Relaxed structures: Fm-3m Pt(111) on I4/mcm Zr2Ni(110)

13 cells of Pt(111) on 4 of Zr2Ni(110), with [13-4] along [001]; the film is strained by +5.0% and +4.3% in the plane and −5.2% along its normal. The learned potential PET-MAD placed the film on the substrate, for up to three pairs of terminations. DFT then relaxed up to 6 Å on each side of the interface, with the rest of the substrate held and the rest of the film rigid, and the same atoms of each slab alone.

The interface (Ni24Pt78Zr48), relaxed in r2SCAN+rVV10:
150
Lattice="10.47 0 0 5.235 9.1227 0 0 0 38.4" pbc="T T F"
Zr 5.233 0.874 6.905
Zr 10.468 0.874 6.905
Zr 5.235 3.708 6.926
Zr 10.47 3.708 6.926
Zr 7.851 5.435 6.905
Zr 13.086 5.435 6.905
Zr 7.852 8.27 6.926
Zr 13.087 8.27 6.926
Zr 2.616 2.288 8.076
Zr 7.851 2.288 8.076
Zr 5.234 6.85 8.076
Zr 10.469 6.85 8.076
Ni 1.307 0.007 9.021
Ni 3.927 0.006 9.021
Ni 6.542 0.007 9.021
Ni 9.162 0.006 9.021
Ni 3.924 4.569 9.021
Ni 6.545 4.568 9.021
Ni 9.159 4.569 9.021
Ni 11.78 4.568 9.021
Zr 5.233 2.284 9.796
Zr 10.468 2.284 9.796
Zr 7.85 6.845 9.796
Zr 13.085 6.845 9.796
Zr 2.614 0.785 11.302
Zr 7.849 0.785 11.302
Zr 2.615 3.777 11.302
Zr 7.85 3.777 11.302
Zr 5.232 5.346 11.302
Zr 10.467 5.346 11.302
Zr 5.233 8.338 11.302
Zr 10.468 8.338 11.302
Zr 5.235 2.281 12.818
Zr 10.47 2.281 12.818
Zr 7.853 6.842 12.818
Zr 13.088 6.842 12.818
Ni 1.309 0 13.602
Ni 3.926 0 13.602
Ni 6.544 0 13.602
Ni 9.161 0 13.602
Ni 3.926 4.561 13.602
Ni 6.544 4.561 13.602
Ni 9.161 4.561 13.602
Ni 11.779 4.561 13.602
Zr 2.623 2.24 14.387
Zr 5.233 6.879 14.418
Zr 10.477 6.873 14.39
Zr 7.854 2.192 14.498
Zr 10.396 3.718 15.717
Zr 5.303 3.681 15.807
Zr 13.151 5.257 15.798
Zr 7.818 5.44 15.786
Zr 5.29 0.683 15.922
Zr 7.816 8.436 15.873
Zr 10.395 0.696 15.978
Zr 13.083 8.269 16.023
Zr 10.134 6.922 17.547
Zr 2.665 2.377 17.597
Zr 7.745 2.046 17.724
Ni 11.571 4.538 17.74
Zr 5.57 6.935 17.682
Ni 9.099 4.474 17.821
Ni 4.191 4.527 17.935
Ni 6.606 4.556 17.957
Ni 1.301 0.168 18.143
Ni 3.848 0.16 18.055
Ni 11.737 8.802 18.293
Ni 14.355 8.817 18.339
Zr 13.095 6.327 18.899
Pt 11.677 3.064 19.759
Pt 9.072 3.116 19.899
Pt 10.468 5.37 19.855
Pt 9.081 7.685 19.935
Pt 3.838 3.137 19.988
Pt 6.447 3.125 19.983
Pt 7.771 0.807 20.2
Pt 5.094 5.436 20.16
Pt 6.427 7.745 20.166
Pt 2.561 0.854 20.252
Zr 5.167 0.879 20.732
Zr 7.835 5.411 20.704
Pt 11.611 7.579 20.706
Pt 14.336 7.731 20.832
Zr 10.378 1.047 21.081
Pt 12.9 4.99 21.275
Pt 11.886 2.872 22.579
Pt 10.505 5.364 22.647
Pt 8.617 7.298 22.648
Pt 9.205 2.97 22.744
Pt 1.527 0.058 22.804
Pt 3.757 1.622 22.845
Pt 6.51 2.329 22.767
Pt 4.557 4.297 22.775
Pt 5.48 6.848 22.753
Pt 8.463 0.368 22.909
Pt 12.978 6.83 23.03
Pt 10.943 8.694 23.044
Pt 7.361 4.945 23.133
Pt 15.489 8.853 24.921
Pt 11.01 2.481 25.024
Pt 3.264 3.292 24.997
Pt 9.148 4.622 25.044
Pt 11.868 5.341 25.018
Pt 4.185 6.055 25.014
Pt 7.018 6.827 25.042
Pt 2.622 0.455 25.129
Pt 5.347 1.206 25.098
Pt 8.186 1.905 25.078
Pt 6.032 3.897 25.103
Pt 9.807 7.362 25.069
Pt 12.66 8.248 25.156
Pt 6.996 0.695 27.193
Pt 9.815 1.397 27.193
Pt 2.163 2.099 27.193
Pt 4.982 2.8 27.193
Pt 7.801 3.502 27.193
Pt 10.62 4.204 27.193
Pt 2.969 4.906 27.193
Pt 5.788 5.608 27.193
Pt 8.606 6.309 27.193
Pt 11.425 7.011 27.193
Pt 14.244 7.713 27.193
Pt 6.593 8.415 27.193
Pt 9.412 9.116 27.193
Pt 8.61 0.226 29.322
Pt 0.959 0.928 29.322
Pt 3.778 1.629 29.322
Pt 6.597 2.331 29.322
Pt 9.415 3.033 29.322
Pt 12.234 3.735 29.322
Pt 4.583 4.436 29.322
Pt 7.402 5.138 29.322
Pt 10.221 5.84 29.322
Pt 13.039 6.542 29.322
Pt 5.388 7.244 29.322
Pt 8.207 7.945 29.322
Pt 11.026 8.647 29.322
Pt 2.574 0.459 31.482
Pt 5.393 1.161 31.482
Pt 8.212 1.862 31.482
Pt 11.031 2.564 31.482
Pt 3.379 3.266 31.482
Pt 6.198 3.968 31.482
Pt 9.017 4.669 31.482
Pt 11.836 5.371 31.482
Pt 4.185 6.073 31.482
Pt 7.004 6.774 31.482
Pt 9.822 7.476 31.482
Pt 12.641 8.178 31.482
Pt 15.46 8.88 31.482

The strained slab of Fm-3m Pt(111) alone (Pt78), relaxed in r2SCAN+rVV10:
78
Lattice="10.47 0 0 5.235 9.1227 0 0 0 24" pbc="T T F"
Pt 6.979 0.593 6.672
Pt 9.798 1.295 6.672
Pt 2.147 1.997 6.672
Pt 4.966 2.699 6.672
Pt 7.785 3.4 6.672
Pt 10.604 4.102 6.672
Pt 2.952 4.804 6.672
Pt 5.771 5.505 6.672
Pt 8.59 6.207 6.672
Pt 11.409 6.909 6.672
Pt 14.228 7.611 6.672
Pt 6.577 8.312 6.672
Pt 9.395 9.014 6.672
Pt 8.583 0.117 8.834
Pt 0.931 0.818 8.834
Pt 3.75 1.52 8.834
Pt 6.569 2.222 8.834
Pt 9.388 2.924 8.834
Pt 12.207 3.625 8.834
Pt 4.556 4.327 8.834
Pt 7.375 5.029 8.834
Pt 10.193 5.731 8.834
Pt 13.012 6.432 8.834
Pt 5.361 7.134 8.834
Pt 8.18 7.836 8.834
Pt 10.999 8.538 8.834
Pt 2.546 0.342 10.947
Pt 5.365 1.044 10.947
Pt 8.183 1.745 10.947
Pt 11.002 2.447 10.947
Pt 3.351 3.149 10.947
Pt 6.17 3.851 10.947
Pt 8.989 4.552 10.947
Pt 11.808 5.254 10.947
Pt 4.157 5.956 10.947
Pt 6.975 6.658 10.947
Pt 9.794 7.359 10.947
Pt 12.613 8.061 10.947
Pt 15.432 8.763 10.947
Pt 6.976 0.572 13.07
Pt 9.795 1.274 13.07
Pt 2.144 1.976 13.07
Pt 4.963 2.678 13.07
Pt 7.781 3.379 13.07
Pt 10.6 4.081 13.07
Pt 2.949 4.783 13.07
Pt 5.768 5.485 13.07
Pt 8.587 6.186 13.07
Pt 11.406 6.888 13.07
Pt 14.224 7.59 13.07
Pt 6.573 8.292 13.07
Pt 9.392 8.993 13.07
Pt 8.59 0.103 15.199
Pt 0.939 0.805 15.199
Pt 3.758 1.507 15.199
Pt 6.577 2.208 15.199
Pt 9.396 2.91 15.199
Pt 12.214 3.612 15.199
Pt 4.563 4.314 15.199
Pt 7.382 5.016 15.199
Pt 10.201 5.717 15.199
Pt 13.02 6.419 15.199
Pt 5.369 7.121 15.199
Pt 8.188 7.823 15.199
Pt 11.006 8.524 15.199
Pt 2.554 0.336 17.359
Pt 5.373 1.038 17.359
Pt 8.192 1.74 17.359
Pt 11.011 2.441 17.359
Pt 3.36 3.143 17.359
Pt 6.179 3.845 17.359
Pt 8.997 4.546 17.359
Pt 11.816 5.248 17.359
Pt 4.165 5.95 17.359
Pt 6.984 6.652 17.359
Pt 9.803 7.353 17.359
Pt 12.622 8.055 17.359
Pt 15.441 8.757 17.359

The interface (Ni24Pt78Zr48), relaxed in r2SCAN+rVV10:
150
Lattice="10.47 0 0 5.235 9.1227 0 0 0 38.4" pbc="T T F"
Zr 5.233 2.284 6.776
Zr 10.468 2.284 6.776
Zr 7.851 6.846 6.776
Zr 13.086 6.846 6.776
Ni 1.305 0.001 7.415
Ni 3.921 0.004 7.415
Ni 6.54 0.001 7.415
Ni 9.156 0.004 7.415
Ni 3.923 4.563 7.415
Ni 6.538 4.565 7.415
Ni 9.158 4.563 7.415
Ni 11.773 4.565 7.415
Zr 2.616 2.281 8.25
Zr 7.851 2.281 8.25
Zr 5.233 6.843 8.25
Zr 10.468 6.843 8.25
Zr 5.23 0.789 9.667
Zr 10.465 0.789 9.667
Zr 5.229 3.772 9.67
Zr 10.464 3.772 9.67
Zr 7.847 5.351 9.667
Zr 13.082 5.351 9.667
Zr 7.846 8.334 9.67
Zr 13.081 8.334 9.67
Zr 2.617 2.283 11.197
Zr 7.852 2.283 11.197
Zr 5.234 6.844 11.197
Zr 10.469 6.844 11.197
Ni 1.309 0 11.992
Ni 3.926 0 11.992
Ni 6.544 0 11.992
Ni 9.161 0 11.992
Ni 3.926 4.561 11.992
Ni 6.544 4.561 11.992
Ni 9.161 4.561 11.992
Ni 11.779 4.561 11.992
Zr 5.235 2.281 12.776
Zr 10.47 2.281 12.776
Zr 7.853 6.842 12.776
Zr 13.088 6.842 12.776
Zr 2.617 0.812 14.303
Zr 7.869 0.758 14.254
Zr 2.611 3.757 14.3
Zr 7.858 3.825 14.277
Zr 5.229 5.359 14.268
Zr 10.477 5.365 14.272
Zr 5.249 8.312 14.27
Zr 10.442 8.316 14.26
Zr 13.066 6.672 15.685
Zr 7.837 7.002 15.721
Zr 5.261 2.299 15.829
Zr 10.459 2.272 15.925
Ni 6.476 0.047 16.392
Ni 9.24 0.031 16.425
Ni 6.484 4.544 16.458
Ni 9.204 4.527 16.473
Ni 3.945 0.014 16.686
Ni 3.96 4.527 16.677
Ni 11.712 4.505 16.717
Ni 1.285 0.012 16.768
Zr 2.643 2.264 17.453
Zr 10.451 6.833 17.544
Zr 7.849 2.305 17.586
Zr 5.218 6.835 17.564
Zr 13.081 8.266 18.18
Zr 7.837 5.443 18.273
Zr 5.402 0.76 18.8
Zr 13.023 5.318 18.806
Zr 10.267 0.721 19.012
Zr 5.35 3.843 18.988
Zr 10.232 3.809 19.072
Zr 7.877 8.404 19.052
Pt 3.297 2.228 19.966
Pt 7.882 0.876 20.298
Pt 11.681 7.473 20.281
Pt 14.435 7.527 20.326
Pt 7.872 3.675 20.381
Pt 6.322 6.052 20.379
Pt 9.205 6.199 20.436
Pt 11.347 2.202 20.84
Pt 3.866 4.848 21.016
Pt 11.602 4.849 21.044
Pt 9.558 8.94 21.029
Pt 5.692 2.239 21.059
Pt 6.297 8.68 21.066
Pt 9.177 0.121 22.827
Pt 7.903 5.085 22.846
Pt 7.461 2.271 22.93
Pt 10.035 3.165 22.933
Pt 13.389 6.613 22.881
Pt 11.599 8.74 22.893
Pt 2.425 3.693 23.031
Pt 10.528 6.139 23.008
Pt 5.696 6.941 22.972
Pt 8.317 7.832 23.04
Pt 4.172 1.502 23.084
Pt 5.287 4.142 23.088
Pt 1.437 0.988 23.175
Pt 5.982 1.173 25.127
Pt 8.842 1.782 25.129
Pt 9.531 4.693 25.127
Pt 12.273 5.399 25.111
Pt 4.58 5.929 25.137
Pt 13.141 8.157 25.134
Pt 5.448 8.745 25.135
Pt 3.066 0.398 25.215
Pt 11.546 2.614 25.19
Pt 3.891 3.186 25.195
Pt 6.832 3.865 25.173
Pt 7.413 6.649 25.18
Pt 10.3 7.578 25.159
Pt 7.51 0.651 27.286
Pt 10.329 1.353 27.286
Pt 2.678 2.055 27.286
Pt 5.496 2.756 27.286
Pt 8.315 3.458 27.286
Pt 11.134 4.16 27.286
Pt 3.483 4.862 27.286
Pt 6.302 5.563 27.286
Pt 9.121 6.265 27.286
Pt 11.94 6.967 27.286
Pt 14.758 7.669 27.286
Pt 7.107 8.37 27.286
Pt 9.926 9.072 27.286
Pt 9.124 0.182 29.415
Pt 1.473 0.884 29.415
Pt 4.292 1.585 29.415
Pt 7.111 2.287 29.415
Pt 9.93 2.989 29.415
Pt 2.278 3.691 29.415
Pt 5.097 4.392 29.415
Pt 7.916 5.094 29.415
Pt 10.735 5.796 29.415
Pt 13.554 6.498 29.415
Pt 5.903 7.199 29.415
Pt 8.721 7.901 29.415
Pt 11.54 8.603 29.415
Pt 3.088 0.415 31.575
Pt 5.907 1.116 31.575
Pt 8.726 1.818 31.575
Pt 11.545 2.52 31.575
Pt 3.894 3.222 31.575
Pt 6.713 3.923 31.575
Pt 9.531 4.625 31.575
Pt 12.35 5.327 31.575
Pt 4.699 6.029 31.575
Pt 7.518 6.73 31.575
Pt 10.337 7.432 31.575
Pt 13.155 8.134 31.575
Pt 5.504 8.836 31.575
